Relaxed structures from a DFT study of these cases:
- HfCl4 adsorbed on a full inhibitor layer of acetic acid (bound by AcOH + OH* → C2H3O2* + H2O; 5.4 per nm²), less one molecule per cell, on amorphous Al2O3 with 7.2 OH per nm²
- the reaction O-H* + HfCl4 → O-HfCl3* + HCl at a full inhibitor layer of acetic acid (bound by AcOH + OH* → C2H3O2* + H2O; 5.4 per nm²), less one molecule per cell, on amorphous Al2O3 with 7.2 OH per nm²
- the reaction [C2H3O2]* + HfCl4 → Cl* + [C2H3O2]HfCl3* at a full inhibitor layer of acetic acid (bound by AcOH + OH* → C2H3O2* + H2O; 5.4 per nm²) on amorphous Al2O3 with 7.2 OH per nm²
- HfCl4 adsorbed on a full inhibitor layer of acetic acid (bound by AcOH + OH* → C2H3O2* + H2O; 5.4 per nm²) on amorphous Al2O3 with 7.2 OH per nm²

They can include metastable forms and reference structures, such as a clean host or a free molecule. Learned potentials proposed many of the starting structures, and made any amorphous part.

A slab (Al36C12Cl4H26HfO67), relaxed in r2SCAN+rVV10 with the first 52 atoms held:
146
Lattice="10.3634 0 0 -0.0736 10.699 0 0 0 30" pbc="T T F"
H 0.559 4.656 6
H 9.607 0.713 6.199
H 5.632 10.403 6.731
O 0.467 5.129 6.829
O 9.748 10.666 6.761
H 9.216 6.821 7.071
O 5.081 10.394 7.52
H 5.85 3.325 7.611
H 1.074 0.032 7.696
O 8.667 6.339 7.703
O 9.895 2.857 7.856
O 7.309 9.059 7.923
O 7.394 1.112 8.008
O 5.21 2.731 8.013
O 2.407 3.369 8.13
Al 9.449 4.684 8.081
Al 1.776 5.05 8.104
O 2.843 6.349 8.106
Al 8.641 10.293 8.097
O 1.708 0.529 8.281
Al 1.059 2.227 8.485
Al 5.694 1.061 8.626
O 7.882 4.029 8.639
O 9.609 8.793 8.656
Al 8.473 2.212 8.85
Al 5.698 9.097 8.78
Al 8.071 7.672 8.858
O 3.776 9.044 9.201
Al 3.864 3.176 9.336
O 0.419 4.942 9.326
O 9.387 0.712 9.424
Al 3.141 7.388 9.432
O 4.031 1.361 9.509
O 6.329 7.542 9.528
Al 2.936 10.63 9.5
O 5.972 10.427 9.972
Al 6.879 4.149 10.114
O 0.801 2.328 10.245
O 5.134 4.168 10.174
Al 10.305 8.272 10.16
O 1.593 7.613 10.329
O 9.011 7.104 10.36
O 7.605 2.534 10.503
O 2.728 4.054 10.619
Al 0.226 0.58 10.739
O 4.096 6.629 10.674
Al 0.954 4.024 10.781
O 1.936 10.629 10.955
O 7.274 5.504 11.122
Al 5.875 6.843 11.183
O 9.971 9.604 11.252
Al 4.009 4.947 11.604
Al 5.895 10.148 11.626
Al 8.887 5.902 11.664
O 10.036 4.525 11.906
Al 8.07 1.894 12.088
Al 2.009 7.342 12.116
O 6.402 8.493 12.117
O 9.738 1.29 12.234
O 6.912 0.633 12.533
O 2.429 5.675 12.527
O 5.288 5.934 12.626
O 4.461 10.629 12.567
Al 2.577 10.481 12.688
O 0.359 7.527 12.785
O 4.408 3.648 12.913
Al 10.075 9.166 12.935
O 2.905 8.619 13.033
O 7.703 3.25 13.153
O 2.346 1.497 13.312
O 8.591 5.948 13.404
O 0.89 10.271 13.552
Al 0.445 1.283 13.718
Al 6.055 3.555 13.702
Al 9.485 4.33 13.778
Al 6.943 8.595 13.848
Al 5.646 0.469 13.933
O 8.715 8.602 13.923
Al 3.555 2.513 14.085
Al 2.128 5.383 14.243
O 0.144 2.926 14.257
Al 5.093 6.17 14.337
Al 9.679 6.981 14.425
O 5.335 2.079 14.478
O 0.431 5.54 14.573
O 5.482 7.878 14.579
Al 3.671 8.357 14.671
O 3.414 6.496 14.799
O 6.785 10.141 14.762
O 6.105 4.861 14.945
O 2.705 3.845 14.965
O 4.117 10.265 15.053
O 9.498 0.922 15.243
O 8.701 4.056 15.488
O 0.38 8.046 15.546
H 2.045 3.517 15.62
O 8.345 6.746 15.812
Al 8.097 10.655 15.828
O 3.297 1.418 15.882
Al 9.683 2.624 15.894
Al 7.506 5.183 16.01
O 2.455 8.583 15.999
C 3.775 0.297 16.087
C 1.431 7.848 16.207
H 8.258 7.508 16.409
O 0.882 2.98 16.8
O 7.164 0.991 16.912
H 0.83 5.957 16.989
O 8.406 9.288 16.972
O 5.452 6.57 17.152
C 1.501 6.778 17.24
H 2.532 6.447 17.362
O 8.707 2.47 17.493
H 4.326 9.479 17.471
C 3.942 10.495 17.46
C 7.622 1.889 17.71
O 6.964 5.038 17.699
H 3.053 3.838 17.776
H 4.752 0.467 17.909
C 1.409 2.479 17.865
C 5.95 5.821 17.993
H 3.03 10.552 18.053
H 1.186 7.222 18.188
C 8.75 9.398 18.226
O 1.027 1.389 18.327
C 2.484 3.278 18.518
H 8.958 7.29 18.514
H 5.769 2.404 18.57
O 9.133 10.482 18.691
C 6.793 2.214 18.9
C 8.581 8.164 19.047
H 3.119 2.639 19.127
H 1.99 3.987 19.192
H 7.505 8.021 19.192
H 7.193 3.065 19.436
C 5.457 5.732 19.404
Cl 1.446 9.192 19.494
H 6.772 1.342 19.56
H 4.976 4.762 19.554
H 4.742 6.523 19.614
H 9.062 8.264 20.015
H 6.294 5.77 20.101
Hf 0.372 0.525 20.229
Cl 9.682 2.659 20.513
Cl 2.324 1.169 21.383
Cl 9.411 10.169 21.923

A slab (Al36C12H26O67), relaxed in r2SCAN+rVV10 with the first 52 atoms held:
141
Lattice="10.3634 0 0 -0.0736 10.699 0 0 0 27.5" pbc="T T F"
H 0.559 4.656 6
H 9.607 0.713 6.199
H 5.632 10.403 6.731
O 0.467 5.129 6.829
O 9.748 10.666 6.761
H 9.216 6.821 7.071
O 5.081 10.394 7.52
H 5.85 3.325 7.611
H 1.074 0.032 7.696
O 8.667 6.339 7.703
O 9.895 2.857 7.856
O 7.309 9.059 7.923
O 7.394 1.112 8.008
O 5.21 2.731 8.013
O 2.407 3.369 8.13
Al 9.449 4.684 8.081
Al 1.776 5.05 8.104
O 2.843 6.349 8.106
Al 8.641 10.293 8.097
O 1.708 0.529 8.281
Al 1.059 2.227 8.485
Al 5.694 1.061 8.626
O 7.882 4.029 8.639
O 9.609 8.793 8.656
Al 8.473 2.212 8.85
Al 5.698 9.097 8.78
Al 8.071 7.672 8.858
O 3.776 9.044 9.201
Al 3.864 3.176 9.336
O 0.419 4.942 9.326
O 9.387 0.712 9.424
Al 3.141 7.388 9.432
O 4.031 1.361 9.509
O 6.329 7.542 9.528
Al 2.936 10.63 9.5
O 5.972 10.427 9.972
Al 6.879 4.149 10.114
O 0.801 2.328 10.245
O 5.134 4.168 10.174
Al 10.305 8.272 10.16
O 1.593 7.613 10.329
O 9.011 7.104 10.36
O 7.605 2.534 10.503
O 2.728 4.054 10.619
Al 0.226 0.58 10.739
O 4.096 6.629 10.674
Al 0.954 4.024 10.781
O 1.936 10.629 10.955
O 7.274 5.504 11.122
Al 5.875 6.843 11.183
O 9.971 9.604 11.252
Al 4.009 4.947 11.604
Al 5.897 10.15 11.632
Al 8.889 5.905 11.662
O 10.044 4.538 11.907
Al 8.075 1.902 12.089
Al 2.008 7.334 12.124
O 6.384 8.488 12.135
O 9.742 1.293 12.226
O 6.918 0.638 12.531
O 2.445 5.675 12.564
O 5.283 5.94 12.62
O 4.468 10.625 12.595
Al 2.58 10.496 12.684
O 0.348 7.525 12.767
O 4.448 3.629 12.881
Al 10.082 9.174 12.933
O 2.9 8.621 13.048
O 7.711 3.264 13.151
O 2.357 1.514 13.298
O 8.591 5.95 13.403
O 0.898 10.283 13.55
Al 0.454 1.303 13.706
Al 6.067 3.566 13.713
Al 9.492 4.331 13.778
Al 5.669 0.485 13.935
Al 6.937 8.571 13.862
O 8.717 8.616 13.921
Al 3.564 2.533 14.091
O 0.153 2.942 14.236
Al 2.126 5.375 14.288
Al 5.056 6.158 14.311
Al 9.683 6.985 14.409
O 5.362 2.089 14.494
O 0.429 5.556 14.603
O 5.487 7.846 14.642
Al 3.652 8.364 14.687
O 3.401 6.525 14.845
O 6.776 10.124 14.755
O 2.849 3.907 14.977
O 6.103 4.897 14.964
O 4.126 10.251 15.119
O 9.477 0.932 15.189
O 8.703 4.04 15.483
O 0.432 8.076 15.456
O 3.299 1.456 15.82
O 8.343 6.763 15.796
Al 8.145 10.586 15.78
Al 9.699 2.613 15.883
H 2.718 3.843 15.993
Al 7.539 5.185 16.003
C 3.717 0.33 16.079
O 2.479 8.572 16.078
C 1.358 8.002 16.291
H 8.312 7.51 16.425
O 0.812 2.736 16.844
O 8.461 9.213 16.907
O 7.21 0.839 16.971
O 8.646 2.453 17.485
O 2.524 3.941 17.522
C 3.697 10.587 17.505
O 6.812 5.139 17.623
H 1.997 6.51 17.64
H 0.232 6.75 17.626
C 1.195 7.251 17.569
H 4.189 9.628 17.628
C 7.634 1.771 17.735
C 1.481 3.316 17.773
H 2.68 10.542 17.897
H 4.302 0.667 18.052
C 9.031 9.532 18.067
O 9.762 10.498 18.186
H 1.318 7.941 18.407
H 5.956 2.633 18.669
C 7.526 5.312 18.711
O 8.745 5.411 18.708
C 6.835 2.054 18.965
H 8.914 7.599 19.002
C 0.957 3.199 19.172
C 8.655 8.638 19.21
H 0.071 3.836 19.25
H 7.57 8.677 19.338
H 6.493 1.124 19.415
H 0.635 2.174 19.357
H 7.42 2.636 19.673
H 1.704 3.52 19.894
H 5.794 4.849 19.911
C 6.711 5.431 19.971
H 6.424 6.48 20.087
H 9.146 8.968 20.121
H 7.306 5.147 20.836

A slab (Al36C12H26O67), relaxed in r2SCAN+rVV10 with the first 52 atoms held:
141
Lattice="10.3634 0 0 -0.0736 10.699 0 0 0 27.5" pbc="T T F"
H 0.559 4.656 6
H 9.607 0.713 6.199
H 5.632 10.403 6.731
O 0.467 5.129 6.829
O 9.748 10.666 6.761
H 9.216 6.821 7.071
O 5.081 10.394 7.52
H 5.85 3.325 7.611
H 1.074 0.032 7.696
O 8.667 6.339 7.703
O 9.895 2.857 7.856
O 7.309 9.059 7.923
O 7.394 1.112 8.008
O 5.21 2.731 8.013
O 2.407 3.369 8.13
Al 9.449 4.684 8.081
Al 1.776 5.05 8.104
O 2.843 6.349 8.106
Al 8.641 10.293 8.097
O 1.708 0.529 8.281
Al 1.059 2.227 8.485
Al 5.694 1.061 8.626
O 7.882 4.029 8.639
O 9.609 8.793 8.656
Al 8.473 2.212 8.85
Al 5.698 9.097 8.78
Al 8.071 7.672 8.858
O 3.776 9.044 9.201
Al 3.864 3.176 9.336
O 0.419 4.942 9.326
O 9.387 0.712 9.424
Al 3.141 7.388 9.432
O 4.031 1.361 9.509
O 6.329 7.542 9.528
Al 2.936 10.63 9.5
O 5.972 10.427 9.972
Al 6.879 4.149 10.114
O 0.801 2.328 10.245
O 5.134 4.168 10.174
Al 10.305 8.272 10.16
O 1.593 7.613 10.329
O 9.011 7.104 10.36
O 7.605 2.534 10.503
O 2.728 4.054 10.619
Al 0.226 0.58 10.739
O 4.096 6.629 10.674
Al 0.954 4.024 10.781
O 1.936 10.629 10.955
O 7.274 5.504 11.122
Al 5.875 6.843 11.183
O 9.971 9.604 11.252
Al 4.009 4.947 11.604
Al 5.891 10.151 11.624
Al 8.891 5.905 11.669
O 10.038 4.526 11.906
Al 8.073 1.896 12.085
Al 2.003 7.331 12.116
O 6.403 8.5 12.12
O 9.737 1.285 12.235
O 6.905 0.643 12.524
O 2.441 5.676 12.548
O 5.285 5.942 12.627
O 4.459 10.621 12.576
Al 2.575 10.475 12.685
O 0.339 7.505 12.757
O 4.427 3.641 12.895
Al 10.074 9.15 12.932
O 2.895 8.612 13.043
O 7.709 3.249 13.156
O 2.355 1.483 13.319
O 8.59 5.932 13.412
O 0.888 10.261 13.544
Al 0.451 1.276 13.718
Al 6.06 3.556 13.706
Al 9.481 4.312 13.78
Al 6.941 8.615 13.849
Al 5.65 0.483 13.927
O 8.714 8.586 13.935
Al 3.555 2.527 14.071
O 0.159 2.925 14.234
Al 2.135 5.385 14.27
Al 5.098 6.175 14.334
Al 9.686 6.957 14.428
O 5.331 2.084 14.486
O 0.437 5.537 14.597
O 5.491 7.884 14.589
Al 3.67 8.355 14.673
O 3.422 6.507 14.831
O 6.8 10.173 14.756
O 2.726 3.847 14.949
O 6.114 4.869 14.945
O 4.138 10.255 15.075
O 9.556 0.919 15.262
O 0.457 8.066 15.44
O 8.705 4.009 15.504
H 2.094 3.542 15.663
Al 8.146 10.636 15.81
O 3.296 1.405 15.895
Al 9.779 2.64 15.907
O 8.434 6.683 15.869
Al 7.52 5.155 16.018
C 3.783 0.295 16.094
O 2.499 8.586 16.062
H 8.226 7.51 16.345
C 1.389 7.993 16.27
O 0.972 3.031 16.739
O 8.352 9.18 16.85
O 7.302 0.97 16.993
O 5.727 6.584 17.171
C 1.247 7.209 17.531
H 4.387 9.51 17.504
C 3.954 10.506 17.484
O 8.892 2.414 17.57
H 2.041 6.456 17.568
H 0.28 6.716 17.578
O 6.955 4.825 17.697
C 7.832 1.8 17.813
H 4.714 0.521 17.943
C 1.583 3.057 17.913
C 5.987 5.67 17.959
H 3.022 10.529 18.049
O 2.444 3.885 18.15
C 8.725 9.278 18.118
H 0.839 1.093 18.448
H 1.386 7.873 18.387
H 8.579 7.169 18.534
O 9.33 10.241 18.551
C 1.176 2.016 18.917
H 6.107 2.364 18.894
H 4.41 4.736 18.996
H 7.203 8.126 19.034
C 8.294 8.123 18.978
C 7.122 2.02 19.104
C 5.217 5.442 19.218
H 0.327 2.399 19.488
H 7.057 1.068 19.634
H 1.999 1.839 19.607
H 4.76 6.372 19.552
H 7.639 2.759 19.708
H 5.85 5.016 19.996
H 8.72 8.217 19.974

A slab (Al36C12H26O67), relaxed in r2SCAN+rVV10 with the first 52 atoms held:
141
Lattice="10.3634 0 0 -0.0736 10.699 0 0 0 27.5" pbc="T T F"
H 0.559 4.656 6
H 9.607 0.713 6.199
H 5.632 10.403 6.731
O 0.467 5.129 6.829
O 9.748 10.666 6.761
H 9.216 6.821 7.071
O 5.081 10.394 7.52
H 5.85 3.325 7.611
H 1.074 0.032 7.696
O 8.667 6.339 7.703
O 9.895 2.857 7.856
O 7.309 9.059 7.923
O 7.394 1.112 8.008
O 5.21 2.731 8.013
O 2.407 3.369 8.13
Al 9.449 4.684 8.081
Al 1.776 5.05 8.104
O 2.843 6.349 8.106
Al 8.641 10.293 8.097
O 1.708 0.529 8.281
Al 1.059 2.227 8.485
Al 5.694 1.061 8.626
O 7.882 4.029 8.639
O 9.609 8.793 8.656
Al 8.473 2.212 8.85
Al 5.698 9.097 8.78
Al 8.071 7.672 8.858
O 3.776 9.044 9.201
Al 3.864 3.176 9.336
O 0.419 4.942 9.326
O 9.387 0.712 9.424
Al 3.141 7.388 9.432
O 4.031 1.361 9.509
O 6.329 7.542 9.528
Al 2.936 10.63 9.5
O 5.972 10.427 9.972
Al 6.879 4.149 10.114
O 0.801 2.328 10.245
O 5.134 4.168 10.174
Al 10.305 8.272 10.16
O 1.593 7.613 10.329
O 9.011 7.104 10.36
O 7.605 2.534 10.503
O 2.728 4.054 10.619
Al 0.226 0.58 10.739
O 4.096 6.629 10.674
Al 0.954 4.024 10.781
O 1.936 10.629 10.955
O 7.274 5.504 11.122
Al 5.875 6.843 11.183
O 9.971 9.604 11.252
Al 4.009 4.947 11.604
Al 5.897 10.147 11.623
Al 8.889 5.902 11.67
O 10.042 4.528 11.908
Al 8.077 1.896 12.085
Al 2.007 7.33 12.114
O 6.406 8.496 12.121
O 9.741 1.28 12.237
O 6.912 0.64 12.518
O 2.44 5.676 12.554
O 5.287 5.941 12.629
O 4.462 10.631 12.561
Al 2.582 10.478 12.68
O 0.354 7.517 12.777
O 4.417 3.648 12.901
Al 10.074 9.158 12.93
O 2.91 8.615 13.013
O 7.71 3.252 13.151
O 2.351 1.485 13.319
O 8.602 5.936 13.415
O 0.896 10.252 13.561
Al 0.448 1.271 13.723
Al 6.06 3.56 13.694
Al 9.495 4.318 13.785
Al 5.655 0.484 13.915
Al 6.947 8.611 13.853
O 8.72 8.59 13.929
Al 3.556 2.524 14.074
O 0.16 2.921 14.238
Al 2.134 5.398 14.28
Al 5.1 6.175 14.34
Al 9.7 6.974 14.428
O 5.338 2.088 14.47
O 0.436 5.54 14.605
O 5.49 7.883 14.586
Al 3.666 8.348 14.643
O 6.796 10.17 14.748
O 3.423 6.511 14.833
O 6.117 4.866 14.94
O 2.722 3.848 14.972
O 4.15 10.262 15.045
O 9.532 0.909 15.249
O 8.716 4.013 15.505
O 0.394 8.039 15.55
H 2.072 3.516 15.651
O 8.383 6.718 15.838
Al 8.106 10.664 15.83
O 3.332 1.413 15.878
Al 9.762 2.615 15.908
Al 7.533 5.16 15.992
O 2.474 8.662 15.976
C 3.818 0.298 16.075
C 1.295 8.372 16.346
H 8.243 7.529 16.365
O 0.961 2.958 16.766
O 7.226 1.074 16.904
O 8.28 9.238 16.918
O 5.447 6.523 17.186
H 4.302 9.466 17.479
C 4.025 10.516 17.456
O 8.855 2.433 17.565
O 6.942 4.946 17.67
H 4.946 0.416 17.806
C 7.758 1.873 17.76
C 1.498 2.305 17.786
H 3.306 3.441 17.765
C 1.006 8.507 17.803
C 5.915 5.704 17.973
H 0.695 9.54 17.998
H 3.239 0.024 18.094
O 1.169 1.184 18.118
H 0.205 7.832 18.095
C 8.336 9.335 18.246
H 1.906 8.313 18.384
C 2.566 3.101 18.492
H 8.293 7.189 18.532
H 5.967 2.406 18.746
O 8.689 10.34 18.825
H 2.117 3.99 18.939
H 6.799 8.04 18.889
C 6.99 2.135 19.01
C 7.887 8.1 18.975
H 3.041 2.501 19.266
C 5.371 5.508 19.359
H 4.983 4.494 19.46
H 6.966 1.211 19.589
H 7.453 2.93 19.585
H 4.577 6.223 19.561
H 8.167 8.169 20.023
H 6.176 5.615 20.088

A slab (Al36C12Cl4H26HfO67), relaxed in r2SCAN+rVV10 with the first 52 atoms held:
146
Lattice="10.3634 0 0 -0.0736 10.699 0 0 0 30" pbc="T T F"
H 0.559 4.656 6
H 9.607 0.713 6.199
H 5.632 10.403 6.731
O 0.467 5.129 6.829
O 9.748 10.666 6.761
H 9.216 6.821 7.071
O 5.081 10.394 7.52
H 5.85 3.325 7.611
H 1.074 0.032 7.696
O 8.667 6.339 7.703
O 9.895 2.857 7.856
O 7.309 9.059 7.923
O 7.394 1.112 8.008
O 5.21 2.731 8.013
O 2.407 3.369 8.13
Al 9.449 4.684 8.081
Al 1.776 5.05 8.104
O 2.843 6.349 8.106
Al 8.641 10.293 8.097
O 1.708 0.529 8.281
Al 1.059 2.227 8.485
Al 5.694 1.061 8.626
O 7.882 4.029 8.639
O 9.609 8.793 8.656
Al 8.473 2.212 8.85
Al 5.698 9.097 8.78
Al 8.071 7.672 8.858
O 3.776 9.044 9.201
Al 3.864 3.176 9.336
O 0.419 4.942 9.326
O 9.387 0.712 9.424
Al 3.141 7.388 9.432
O 4.031 1.361 9.509
O 6.329 7.542 9.528
Al 2.936 10.63 9.5
O 5.972 10.427 9.972
Al 6.879 4.149 10.114
O 0.801 2.328 10.245
O 5.134 4.168 10.174
Al 10.305 8.272 10.16
O 1.593 7.613 10.329
O 9.011 7.104 10.36
O 7.605 2.534 10.503
O 2.728 4.054 10.619
Al 0.226 0.58 10.739
O 4.096 6.629 10.674
Al 0.954 4.024 10.781
O 1.936 10.629 10.955
O 7.274 5.504 11.122
Al 5.875 6.843 11.183
O 9.971 9.604 11.252
Al 4.009 4.947 11.604
Al 5.899 10.146 11.632
Al 8.888 5.898 11.655
O 10.038 4.523 11.907
Al 8.059 1.901 12.093
Al 2.008 7.34 12.112
O 6.39 8.488 12.139
O 9.732 1.288 12.233
O 6.908 0.638 12.536
O 2.433 5.683 12.546
O 5.291 5.942 12.628
O 4.46 10.633 12.574
Al 2.584 10.489 12.672
O 0.362 7.534 12.786
O 4.428 3.672 12.938
Al 10.085 9.177 12.932
O 2.916 8.619 13.008
O 2.337 1.519 13.247
O 7.681 3.258 13.152
O 8.594 5.954 13.387
O 0.906 10.273 13.562
Al 0.457 1.292 13.699
Al 6.059 3.564 13.772
Al 9.483 4.334 13.778
Al 5.646 0.475 13.938
Al 6.943 8.569 13.875
O 8.721 8.632 13.914
Al 3.537 2.523 14.066
O 0.141 2.922 14.257
Al 2.106 5.408 14.268
Al 5.078 6.157 14.327
Al 9.671 6.992 14.41
O 5.317 2.077 14.498
O 0.407 5.55 14.592
O 5.473 7.858 14.625
Al 3.654 8.348 14.646
O 3.406 6.502 14.834
O 6.773 10.135 14.757
O 2.686 3.854 14.931
O 6.104 4.903 15.033
O 4.131 10.26 15.078
O 9.509 0.909 15.247
O 8.661 4.01 15.449
H 2.054 3.539 15.614
O 0.339 8.026 15.572
O 8.238 6.796 15.72
O 3.168 1.399 15.77
Al 8.117 10.601 15.8
Al 9.662 2.619 15.879
O 2.427 8.636 15.933
C 3.676 0.31 16.041
Al 7.566 5.178 16.067
C 1.306 8.199 16.345
H 8.265 7.501 16.395
O 0.84 3.057 16.796
O 8.337 9.203 16.917
O 7.249 0.923 16.974
O 8.795 2.407 17.542
C 3.749 10.584 17.458
H 4.101 9.564 17.56
Cl 4.749 3.325 17.664
C 7.81 1.685 17.835
O 7.348 5.107 17.834
C 1.17 7.946 17.802
H 4.546 0.582 17.891
H 2.883 0.028 17.991
C 1.273 3.317 17.956
H 0.575 7.048 17.974
O 2.067 4.289 18.099
O 9.558 5.336 18.064
Cl 4.696 6.89 18.165
C 8.682 9.425 18.174
H 2.148 7.86 18.265
H 0.66 8.796 18.26
O 9.332 10.406 18.503
C 8.446 5.21 18.56
H 7.411 7.79 18.787
H 0.468 1.545 18.867
C 0.912 2.497 19.143
Hf 3.73 4.962 19.099
C 7.268 1.726 19.219
C 8.24 8.389 19.16
H 6.677 2.636 19.341
H 6.627 0.869 19.408
H 9.088 7.734 19.369
H 0.191 3.079 19.726
H 1.795 2.359 19.77
H 8.097 1.744 19.924
C 8.237 5.168 20.046
H 7.968 8.876 20.096
H 7.369 5.759 20.334
H 8.024 4.143 20.352
Cl 2.142 6.023 20.537
H 9.134 5.512 20.555
Cl 4.905 4.108 20.949

A slab (Al36C12Cl4H26HfO67), relaxed in r2SCAN+rVV10 with the first 52 atoms held:
146
Lattice="10.3634 0 0 -0.0736 10.699 0 0 0 30" pbc="T T F"
H 0.559 4.656 6
H 9.607 0.713 6.199
H 5.632 10.403 6.731
O 0.467 5.129 6.829
O 9.748 10.666 6.761
H 9.216 6.821 7.071
O 5.081 10.394 7.52
H 5.85 3.325 7.611
H 1.074 0.032 7.696
O 8.667 6.339 7.703
O 9.895 2.857 7.856
O 7.309 9.059 7.923
O 7.394 1.112 8.008
O 5.21 2.731 8.013
O 2.407 3.369 8.13
Al 9.449 4.684 8.081
Al 1.776 5.05 8.104
O 2.843 6.349 8.106
Al 8.641 10.293 8.097
O 1.708 0.529 8.281
Al 1.059 2.227 8.485
Al 5.694 1.061 8.626
O 7.882 4.029 8.639
O 9.609 8.793 8.656
Al 8.473 2.212 8.85
Al 5.698 9.097 8.78
Al 8.071 7.672 8.858
O 3.776 9.044 9.201
Al 3.864 3.176 9.336
O 0.419 4.942 9.326
O 9.387 0.712 9.424
Al 3.141 7.388 9.432
O 4.031 1.361 9.509
O 6.329 7.542 9.528
Al 2.936 10.63 9.5
O 5.972 10.427 9.972
Al 6.879 4.149 10.114
O 0.801 2.328 10.245
O 5.134 4.168 10.174
Al 10.305 8.272 10.16
O 1.593 7.613 10.329
O 9.011 7.104 10.36
O 7.605 2.534 10.503
O 2.728 4.054 10.619
Al 0.226 0.58 10.739
O 4.096 6.629 10.674
Al 0.954 4.024 10.781
O 1.936 10.629 10.955
O 7.274 5.504 11.122
Al 5.875 6.843 11.183
O 9.971 9.604 11.252
Al 4.009 4.947 11.604
Al 5.881 10.141 11.633
Al 8.888 5.905 11.686
O 10.025 4.491 11.919
Al 8.066 1.893 12.081
Al 1.991 7.336 12.11
O 6.392 8.484 12.148
O 9.744 1.321 12.23
O 6.876 0.673 12.492
O 2.454 5.698 12.54
O 5.293 5.922 12.612
O 4.448 10.612 12.604
O 0.321 7.49 12.737
Al 2.556 10.462 12.685
O 4.466 3.617 12.853
Al 10.048 9.124 12.934
O 2.879 8.602 13.059
O 2.298 1.469 13.241
O 7.738 3.256 13.161
O 8.54 5.911 13.429
O 0.847 10.231 13.596
Al 0.361 1.227 13.744
Al 6.071 3.536 13.699
Al 9.459 4.28 13.784
Al 5.679 0.475 13.934
Al 6.941 8.571 13.895
Al 3.546 2.485 13.969
O 8.728 8.553 13.975
Al 2.105 5.407 14.258
Al 5.075 6.144 14.295
O 0.249 2.883 14.433
O 5.324 2.081 14.477
O 0.382 5.473 14.458
Al 9.666 6.929 14.46
O 5.481 7.823 14.638
H 1.582 3.346 14.704
O 2.538 3.757 14.724
Al 3.653 8.321 14.693
O 6.808 10.144 14.687
O 3.424 6.448 14.849
O 6.076 4.854 14.97
O 9.249 1.001 15.052
O 4.13 10.211 15.132
O 8.631 3.911 15.515
O 0.481 7.856 15.565
O 3.213 1.403 15.714
O 8.42 6.64 15.849
Al 8.122 10.498 15.916
C 3.644 0.29 16.037
Al 9.612 2.527 15.967
Al 7.527 5.139 15.961
O 2.513 8.514 16.072
C 1.373 8.05 16.417
H 8.505 7.099 16.737
O 7.007 0.993 16.771
O 1.199 5.113 16.906
O 7.442 9.113 16.894
H 3.184 2.879 17.139
C 1.448 4.023 17.33
O 0.44 3.051 17.371
Cl 9.926 10.441 17.391
C 3.521 10.59 17.472
C 7.29 1.843 17.634
O 6.838 5.193 17.621
O 8.491 2.309 17.704
H 4.028 9.652 17.664
H 2.476 10.532 17.782
H 5.4 2.693 17.883
C 2.766 3.583 17.858
C 1.196 7.765 17.869
H 4.037 0.702 18.048
H 3.411 4.454 17.958
H 0.212 7.368 18.089
C 7.675 8.653 18.077
H 1.963 7.049 18.164
O 8.289 7.595 18.255
H 1.351 8.683 18.435
C 6.19 2.3 18.526
C 7.449 5.147 18.745
H 2.658 3.062 18.808
O 8.614 4.696 18.841
H 5.796 1.432 19.055
H 6.111 9.738 19.054
C 7.141 9.434 19.243
H 6.492 3.033 19.257
Hf 9.862 3.04 19.356
H 7.751 10.334 19.358
H 5.717 5.906 19.751
Cl 0.995 1.33 20.036
C 6.734 5.595 19.97
H 7.208 8.863 20.165
Cl 0.798 4.726 20.357
H 7.305 6.424 20.39
H 6.75 4.794 20.712
Cl 8.285 2.359 20.991
